Relaxed structures: P-6m2 TaN(11-20) on P42/mnm TaO2(100)

2 cells of TaN(11-20) on 2 of TaO2(100), with [1-101] along [001]; the film is strained by −0.9% and −2.6% in the plane and +1.0% along its normal. The learned potential PET-MAD placed the film on the substrate, for up to three pairs of terminations. DFT then relaxed up to 6 Å on each side of the interface, with the rest of the substrate held and the rest of the film rigid, and the same atoms of each slab alone.

The interface (16 N, 20 O and 26 Ta atoms), relaxed in r2SCAN+rVV10:
62
Lattice="-5.7068 0 0 -2.8534 -4.948 0 0 0 38.4" pbc="T T F"
O -7.13 -4.563 7.483
O -4.277 -4.563 7.483
Ta -5.702 -0.053 8.719
Ta -2.848 -0.053 8.719
O -4.277 -1.332 9.412
O -1.424 -1.332 9.412
O -5.711 -3.665 10.07
O -2.858 -3.665 10.07
Ta -7.134 -2.494 11.096
Ta -4.281 -2.494 11.096
O -5.711 -1.332 12.065
O -2.858 -1.332 12.065
O -7.136 -3.845 12.516
O -4.283 -3.845 12.516
Ta -2.853 0 13.562
Ta 0 0 13.562
O -4.297 -1.103 14.524
O -1.411 -1.148 14.464
O -5.647 -3.557 14.854
O -2.884 -3.563 15.018
Ta -7.029 -2.467 16.048
Ta -4.424 -2.454 16.089
O -2.824 -1.201 16.69
O -5.769 -1.207 17.069
O -4.139 -3.733 17.68
O -7.487 -3.618 17.696
Ta -5.855 -4.587 17.789
O -4.078 -0.928 18.855
Ta -0.106 -0.031 18.865
O -1.548 -1.293 19.262
Ta -2.942 -0.392 20.6
Ta -7.204 -2.831 20.675
N -7.874 -4.805 20.785
N -3.534 -2.422 20.829
Ta -3.61 -4.061 22.109
N -5.749 -3.666 22.087
Ta -5 -1.594 22.109
N -1.451 -1.175 22.108
N -7.884 -4.896 23.61
Ta -7.157 -2.827 23.601
N -3.607 -2.422 23.623
Ta -2.884 -0.357 23.6
Ta -3.597 -4.068 25.079
N -5.742 -3.658 25.087
Ta -5.024 -1.592 25.08
N -1.462 -1.182 25.088
N -7.878 -4.892 26.567
Ta -7.166 -2.831 26.572
N -3.598 -2.418 26.567
Ta -2.886 -0.357 26.572
Ta -3.602 -4.071 28.038
N -5.746 -3.659 28.023
Ta -5.029 -1.597 28.038
N -1.466 -1.185 28.023
N -7.889 -4.898 29.538
N -3.609 -2.424 29.538
Ta -7.157 -2.825 29.556
Ta -2.876 -0.351 29.556
Ta -3.694 -4.116 30.922
N -5.684 -3.623 30.865
Ta -5.121 -1.642 30.922
N -1.403 -1.149 30.865

The strained slab of P-6m2 TaN(11-20) alone (16 N and 16 Ta atoms), relaxed in r2SCAN+rVV10:
32
Lattice="-5.7068 0 0 -2.8534 -4.948 0 0 0 24" pbc="T T F"
N -7.876 -4.865 6.947
Ta -7.32 -2.895 6.881
N -3.595 -2.392 6.947
Ta -3.039 -0.421 6.881
Ta -3.664 -4.08 8.271
N -5.807 -3.67 8.274
Ta -5.091 -1.606 8.271
N -1.527 -1.196 8.274
N -7.969 -4.919 9.781
Ta -7.243 -2.851 9.774
N -3.689 -2.445 9.781
Ta -2.963 -0.377 9.774
Ta -3.68 -4.09 11.249
Ta -5.107 -1.616 11.249
N -5.825 -3.68 11.257
N -1.545 -1.206 11.257
N -7.96 -4.915 12.737
Ta -7.248 -2.854 12.742
N -3.68 -2.441 12.737
Ta -2.968 -0.38 12.742
Ta -3.684 -4.093 14.208
N -5.828 -3.681 14.193
Ta -5.111 -1.619 14.208
N -1.548 -1.207 14.193
N -7.971 -4.92 15.709
Ta -7.239 -2.848 15.726
N -3.691 -2.446 15.709
Ta -2.958 -0.374 15.726
N -5.766 -3.646 17.035
N -1.486 -1.172 17.035
Ta -3.776 -4.138 17.092
Ta -5.203 -1.665 17.092
